Relaxed structures from a DFT study of Cu substituting for Si at the Σ5 (001) twist grain boundary in diamond-cubic Si

They can include metastable forms and reference structures, such as a clean host or a free molecule. Learned potentials proposed many of the starting structures, and made any amorphous part.

A periodic cell (Si252), relaxed in r2SCAN:
252
Lattice="8.6081 8.6081 0 -8.6081 8.6081 0 1.5371 -4.3035 33.903" pbc="T T T"
Si 1.183 3.528 0.184
Si 1.183 12.136 0.184
Si -6.277 10.173 0.423
Si 2.331 10.173 0.423
Si -2.607 10.723 0.693
Si 6.001 10.724 0.693
Si -1.74 5.97 0.916
Si -1.74 14.578 0.916
Si -3.574 7.404 1.312
Si 5.034 7.405 1.311
Si -7.879 8.707 1.31
Si 0.729 8.707 1.31
Si -5.407 5.967 1.703
Si 3.201 5.968 1.702
Si -4.54 10.721 1.925
Si 4.068 10.721 1.926
Si -0.87 1.569 2.196
Si -0.87 10.177 2.196
Si 0.283 3.529 2.435
Si 0.283 12.137 2.435
Si -6.9 7.301 2.929
Si 1.708 7.301 2.93
Si 3.65 4.078 3.063
Si -1.277 5.202 3.052
Si -3.685 8.919 3.145
Si 4.923 8.919 3.145
Si 3.649 12.685 3.064
Si -1.277 13.81 3.052
Si 1.817 3.264 4.259
Si -1.833 9.758 4.288
Si 6.775 9.758 4.288
Si 1.816 11.872 4.26
Si -3.194 4.731 4.367
Si 5.414 4.731 4.367
Si 0.097 6.468 4.388
Si 0.097 15.076 4.388
Si -5.34 8.126 4.466
Si 3.268 8.126 4.466
Si -6.088 10.004 5.644
Si 2.52 10.003 5.644
Si -2.504 2.954 5.697
Si -4.241 6.43 5.696
Si 4.368 6.43 5.696
Si -0.82 8.186 5.689
Si 7.788 8.186 5.688
Si -2.504 11.562 5.697
Si 0.932 4.786 5.784
Si 0.931 13.395 5.785
Si -2.551 7.342 7.046
Si 6.057 7.342 7.045
Si -4.295 10.774 7.024
Si 4.313 10.774 7.024
Si 0.872 0.497 7.066
Si -0.809 3.851 7.08
Si -5.93 5.59 7.102
Si 2.678 5.591 7.102
Si 0.872 9.104 7.067
Si -0.81 12.46 7.08
Si 3.488 3.865 8.441
Si -1.697 5.608 8.389
Si 6.91 5.608 8.389
Si -6.808 7.356 8.395
Si 1.8 7.355 8.396
Si -3.424 9.052 8.405
Si 5.184 9.052 8.404
Si 3.488 12.473 8.441
Si 0.022 2.164 8.492
Si 0.023 10.772 8.492
Si 0.052 6.472 9.717
Si 0.053 15.08 9.716
Si -1.725 1.28 9.814
Si 1.773 3.027 9.82
Si -3.412 4.77 9.767
Si 5.195 4.771 9.768
Si -5.109 8.191 9.805
Si 3.5 8.191 9.805
Si -1.724 9.889 9.814
Si 1.773 11.636 9.82
Si -2.601 3.045 11.107
Si 0.886 4.785 11.129
Si -0.796 8.14 11.142
Si 7.812 8.14 11.142
Si -2.601 11.654 11.107
Si 0.887 13.394 11.13
Si 2.627 1.294 11.163
Si -4.236 6.47 11.184
Si 4.371 6.471 11.185
Si 2.628 9.903 11.163
Si -0.855 3.849 12.425
Si -0.855 12.458 12.425
Si 0.895 0.45 12.52
Si 4.317 2.206 12.513
Si -6.027 5.683 12.512
Si 2.58 5.682 12.512
Si 0.897 9.058 12.52
Si 4.317 10.814 12.514
Si -2.443 7.241 12.564
Si 6.165 7.241 12.565
Si -3.191 9.118 13.742
Si 5.417 9.118 13.743
Si -0.02 2.169 13.821
Si 3.271 3.905 13.842
Si -0.02 10.777 13.821
Si 3.271 12.513 13.842
Si -1.74 5.372 13.949
Si 6.868 5.373 13.95
Si -6.698 7.487 13.92
Si 1.909 7.486 13.92
Si -3.573 4.56 15.145
Si 5.035 4.559 15.145
Si -4.847 8.328 15.064
Si 3.761 8.326 15.064
Si 1.355 3.435 15.157
Si 1.354 12.043 15.157
Si -1.631 1.335 15.279
Si -1.63 9.942 15.28
Si -0.205 5.108 15.774
Si -0.206 13.716 15.774
Si 0.948 -1.542 16.014
Si 0.948 7.068 16.014
Si -3.99 6.526 16.282
Si 4.62 6.525 16.283
Si -3.122 2.671 16.507
Si 5.487 2.671 16.506
Si -0.649 -0.069 16.899
Si 3.653 1.235 16.897
Si -0.649 8.538 16.9
Si 3.653 9.842 16.897
Si 1.819 2.67 17.293
Si 1.82 11.277 17.293
Si -5.922 6.523 17.517
Si 2.687 6.523 17.515
Si -2.252 7.073 17.785
Si 6.357 7.074 17.786
Si -1.103 5.111 18.026
Si 7.505 5.112 18.026
Si 0.331 1.333 18.521
Si 0.33 9.942 18.521
Si -2.66 3.438 18.645
Si 5.947 3.439 18.644
Si 2.268 4.559 18.654
Si -5.065 8.327 18.73
Si 3.543 8.327 18.73
Si 2.269 13.166 18.654
Si 0.434 5.375 19.847
Si 0.435 13.982 19.847
Si -3.216 7.49 19.878
Si 5.392 7.49 19.879
Si -1.28 2.172 19.975
Si -4.579 3.903 19.961
Si 4.029 3.903 19.96
Si -1.28 10.781 19.975
Si 1.895 0.514 20.057
Si 1.895 9.122 20.057
Si 1.142 -1.365 21.226
Si 1.141 7.243 21.226
Si 2.99 2.205 21.3
Si -3.886 5.683 21.285
Si 4.723 5.683 21.285
Si -2.208 9.069 21.274
Si 6.4 9.069 21.275
Si 2.99 10.813 21.3
Si -0.438 3.847 21.375
Si -0.439 12.455 21.375
Si -0.511 -0.457 22.634
Si -5.679 6.471 22.611
Si 2.929 6.471 22.611
Si -0.511 8.151 22.634
Si 4.681 1.301 22.657
Si 1.303 3.046 22.71
Si -2.189 4.775 22.657
Si 6.419 4.775 22.657
Si 4.681 9.909 22.658
Si 1.303 11.654 22.71
Si 0.397 1.28 23.988
Si -3.07 3.041 24.006
Si 5.538 3.041 24.006
Si -6.479 4.774 24.047
Si 2.129 4.774 24.047
Si -1.349 6.473 24.036
Si 7.259 6.473 24.036
Si -4.815 8.187 23.996
Si 3.793 8.187 23.996
Si 0.397 9.888 23.988
Si -1.331 2.166 25.348
Si -1.331 10.774 25.348
Si 2.095 0.445 25.387
Si -4.767 3.893 25.407
Si 3.841 3.892 25.407
Si 0.384 5.62 25.376
Si 8.992 5.621 25.376
Si -3.089 7.327 25.359
Si 5.519 7.327 25.359
Si 2.095 9.053 25.387
Si 1.237 -1.283 26.736
Si -2.22 0.445 26.705
Si -0.474 3.892 26.724
Si 8.134 3.892 26.724
Si 1.238 7.324 26.736
Si -2.22 9.053 26.705
Si 2.952 2.171 26.764
Si -3.898 5.618 26.753
Si 4.711 5.618 26.752
Si 2.952 10.78 26.764
Si -0.508 -0.437 28.064
Si 4.691 1.296 28.106
Si 1.224 3.057 28.124
Si -2.172 4.758 28.116
Si 6.436 4.758 28.116
Si -5.638 6.472 28.076
Si 2.971 6.472 28.076
Si -0.508 8.171 28.064
Si 4.691 9.904 28.106
Si 1.224 11.665 28.124
Si 0.317 1.291 29.402
Si 0.317 9.899 29.402
Si 3.81 -0.438 29.455
Si -3.061 3.036 29.455
Si 5.548 3.036 29.454
Si -6.477 4.794 29.478
Si 2.131 4.794 29.478
Si -1.308 6.474 29.501
Si 7.3 6.474 29.501
Si 3.81 8.17 29.454
Si 2.058 0.489 30.736
Si 2.059 9.097 30.736
Si -1.37 2.131 30.812
Si 7.238 2.131 30.812
Si -4.78 3.875 30.837
Si 3.828 3.875 30.837
Si -3.102 7.261 30.827
Si 5.506 7.261 30.826
Si 0.479 -2.907 30.886
Si 0.479 5.701 30.886
Si 2.899 2.164 32.137
Si -0.276 3.822 32.055
Si 8.332 3.822 32.055
Si 2.899 10.772 32.137
Si -2.41 0.432 32.151
Si -3.773 5.454 32.233
Si 4.835 5.454 32.233
Si -2.41 9.04 32.151
Si 1.184 -1.037 32.265
Si 1.184 7.571 32.265
Si -1.925 4.615 33.382
Si 6.683 4.616 33.381
Si -0.65 -0.223 33.459
Si 4.278 0.897 33.467
Si -0.65 8.385 33.459
Si 4.278 9.505 33.467
Si 1.288 3.001 33.591
Si 1.288 11.609 33.591

A periodic cell (CuSi251, net moment 1 μB), relaxed in r2SCAN:
252
Lattice="8.6081 8.6081 0 -8.6081 8.6081 0 1.5371 -4.3035 33.903" pbc="T T T"
Si 1.113 3.533 0.204
Si 1.113 12.143 0.203
Si -6.347 10.179 0.44
Si 2.26 10.179 0.441
Si -2.678 10.731 0.711
Si 5.929 10.73 0.711
Si -1.811 5.977 0.934
Si -1.812 14.584 0.934
Si -3.645 7.413 1.331
Si 4.963 7.412 1.332
Si -7.952 8.716 1.326
Si 0.656 8.717 1.327
Si -5.48 5.979 1.721
Si 3.128 5.977 1.72
Si -4.612 10.732 1.942
Si 3.995 10.732 1.943
Si -0.943 1.578 2.212
Si -0.942 10.187 2.214
Si 0.209 3.539 2.451
Si 0.209 12.148 2.452
Si -6.974 7.313 2.946
Si 1.633 7.312 2.945
Si 3.575 4.088 3.08
Si -1.353 5.211 3.069
Si 3.573 12.697 3.08
Si -1.352 13.82 3.07
Si -3.759 8.931 3.162
Si 4.848 8.931 3.162
Si 1.74 3.279 4.275
Si -1.91 9.774 4.306
Si 6.697 9.774 4.303
Si 1.738 11.889 4.277
Si -3.272 4.747 4.382
Si 5.337 4.747 4.382
Si 0.018 6.483 4.402
Si 0.019 15.092 4.403
Si -5.418 8.143 4.481
Si 3.188 8.143 4.481
Si -2.585 2.969 5.711
Si -4.321 6.447 5.71
Si 4.288 6.448 5.708
Si -0.901 8.2 5.703
Si 7.709 8.203 5.702
Si -6.167 10.021 5.658
Si 2.436 10.02 5.658
Si -2.583 11.579 5.713
Si 0.851 4.802 5.796
Si 0.851 13.412 5.801
Si -4.377 10.795 7.039
Si 4.226 10.794 7.035
Si 0.789 0.52 7.079
Si -0.894 3.872 7.09
Si -6.013 5.613 7.117
Si 2.595 5.61 7.111
Si -2.635 7.362 7.061
Si 5.974 7.365 7.058
Si 0.786 9.124 7.081
Si -0.894 12.482 7.096
Si -1.782 5.627 8.401
Si 6.824 5.634 8.403
Si -6.893 7.381 8.406
Si 1.716 7.373 8.403
Si -3.51 9.074 8.418
Si 5.096 9.076 8.414
Si -0.063 2.188 8.504
Si 3.405 3.889 8.453
Si -0.067 10.792 8.506
Si 3.402 12.492 8.453
Si -0.032 6.494 9.724
Si -0.035 15.113 9.726
Si -1.817 1.313 9.821
Si 1.686 3.057 9.828
Si -3.499 4.792 9.779
Si 5.106 4.802 9.782
Si -5.199 8.22 9.818
Si 3.413 8.208 9.813
Si -1.817 9.915 9.831
Si 1.685 11.654 9.829
Si -2.687 3.075 11.127
Si 0.802 4.812 11.141
Si -0.881 8.162 11.147
Si 7.712 8.175 11.146
Si -2.701 11.685 11.122
Si 0.794 13.417 11.127
Si 2.532 1.326 11.174
Si -4.331 6.493 11.189
Si 4.278 6.496 11.208
Si 2.54 9.917 11.168
Si -0.936 3.885 12.441
Si -0.946 12.49 12.425
Si 0.785 0.497 12.52
Si 4.203 2.259 12.531
Si -6.122 5.697 12.51
Si 2.478 5.72 12.539
Si 0.808 9.082 12.528
Si 4.228 10.825 12.518
Si -2.538 7.271 12.558
Si 6.076 7.27 12.579
Si -3.282 9.161 13.716
Si 5.329 9.14 13.767
Si -0.102 10.812 13.812
Si 3.169 12.516 13.837
Si -0.12 2.207 13.853
Si 3.135 3.948 13.891
Si -6.835 7.504 13.889
Si -1.826 5.415 13.953
Si 6.77 5.394 13.955
Si 1.805 7.524 13.956
Si -4.98 8.37 14.975
Si -3.647 4.538 15.105
Si 3.673 8.352 15.089
Si 1.192 3.503 15.226
Si 4.932 4.6 15.153
Si 1.268 12.052 15.177
Si -1.719 1.356 15.313
Si -1.726 9.996 15.253
Si -0.307 13.714 15.782
Si -0.395 5.2 15.868
Si 0.837 -1.537 15.993
Si -4.141 6.53 16.129
Si 0.828 7.12 16.053
Si 4.528 6.552 16.308
Si -3.196 2.703 16.543
Si 5.4 2.712 16.494
Si 3.564 1.276 16.806
Si -0.72 -0.061 16.925
Si -0.785 8.612 16.901
Si 3.582 9.859 16.926
Si 1.741 2.686 17.318
Si 1.742 11.281 17.317
Si -6.012 6.495 17.446
Si 2.586 6.548 17.538
Si -2.585 7.3 17.704
Si 6.283 7.074 17.81
Si 7.433 5.105 18.047
Si -1.376 5.324 18.172
Si -4.895 8.251 18.522
Si 0.378 1.251 18.565
Si 0.233 9.961 18.552
Si -2.706 3.444 18.693
Si 5.864 3.427 18.66
Si 2.148 4.588 18.684
Si 2.246 13.165 18.666
Si 3.464 8.341 18.759
Si 0.31 5.43 19.891
Cu -3.241 7.384 19.942
Si 5.321 7.502 19.9
Si 0.396 13.959 19.855
Si 2.083 0.412 20.032
Si -1.266 2.154 19.988
Si -4.614 3.926 20.026
Si 3.941 3.923 19.969
Si -1.392 10.742 20.019
Si 1.811 9.131 20.083
Si 1.154 -1.39 21.225
Si 2.98 2.186 21.312
Si 4.665 5.685 21.303
Si 1.083 7.255 21.276
Si -2.271 8.969 21.315
Si 6.356 9.076 21.285
Si 2.926 10.816 21.326
Si -0.494 3.848 21.408
Si -3.903 5.701 21.381
Si -0.501 12.436 21.389
Si -0.529 -0.457 22.614
Si 2.878 6.468 22.637
Si 4.654 1.276 22.682
Si 1.264 3.024 22.708
Si -2.246 4.74 22.722
Si 6.367 4.769 22.669
Si -5.725 6.435 22.67
Si -0.564 8.147 22.692
Si 4.63 9.906 22.674
Si 1.238 11.643 22.738
Si 0.35 1.271 24
Si 5.496 3.031 24.028
Si 7.225 6.474 24.03
Si -4.871 8.179 24.028
Si 3.746 8.183 24.017
Si 0.349 9.882 24.033
Si -3.123 3.011 24.056
Si -6.545 4.751 24.094
Si 2.083 4.755 24.058
Si -1.395 6.452 24.076
Si 2.04 0.44 25.412
Si -1.376 2.142 25.378
Si -4.824 3.875 25.443
Si 3.793 3.882 25.424
Si 0.342 5.601 25.401
Si 8.928 5.613 25.404
Si -3.142 7.316 25.387
Si 5.481 7.322 25.366
Si 2.052 9.047 25.418
Si -1.383 10.768 25.381
Si -2.27 0.429 26.733
Si -0.527 3.879 26.748
Si -2.277 9.045 26.731
Si 1.178 -1.289 26.759
Si 2.896 2.168 26.786
Si 8.072 3.889 26.757
Si -3.956 5.61 26.779
Si 4.662 5.615 26.763
Si 1.188 7.313 26.756
Si 2.898 10.769 26.802
Si -0.564 -0.447 28.094
Si 4.632 1.29 28.128
Si 1.169 3.051 28.149
Si -2.228 4.75 28.136
Si 6.373 4.754 28.143
Si -5.698 6.466 28.099
Si 2.922 6.467 28.093
Si -0.562 8.163 28.083
Si 4.64 9.895 28.133
Si 1.164 11.661 28.15
Si 0.257 1.286 29.426
Si 0.255 9.893 29.423
Si 3.747 -0.442 29.476
Si -3.118 3.032 29.478
Si 5.482 3.032 29.477
Si -6.539 4.791 29.502
Si 2.074 4.792 29.497
Si -1.367 6.47 29.52
Si 7.239 6.468 29.529
Si 3.751 8.165 29.478
Si 1.997 0.486 30.759
Si -1.43 2.13 30.835
Si 7.174 2.128 30.832
Si -3.164 7.259 30.845
Si 1.997 9.095 30.756
Si 0.416 -2.911 30.911
Si -4.841 3.873 30.857
Si 3.764 3.873 30.859
Si 0.42 5.701 30.905
Si 5.444 7.259 30.852
Si -0.34 3.826 32.075
Si 8.264 3.821 32.076
Si -2.477 0.435 32.172
Si 2.831 2.165 32.158
Si -2.478 9.04 32.17
Si 2.833 10.774 32.156
Si 1.117 -1.037 32.286
Si -3.839 5.455 32.252
Si 4.767 5.455 32.255
Si 1.118 7.574 32.284
Si -1.991 4.621 33.4
Si 6.615 4.619 33.401
Si -0.717 -0.218 33.478
Si 4.211 0.9 33.487
Si -0.717 8.39 33.476
Si 4.211 9.509 33.487
Si 1.22 3.005 33.612
Si 1.22 11.611 33.611
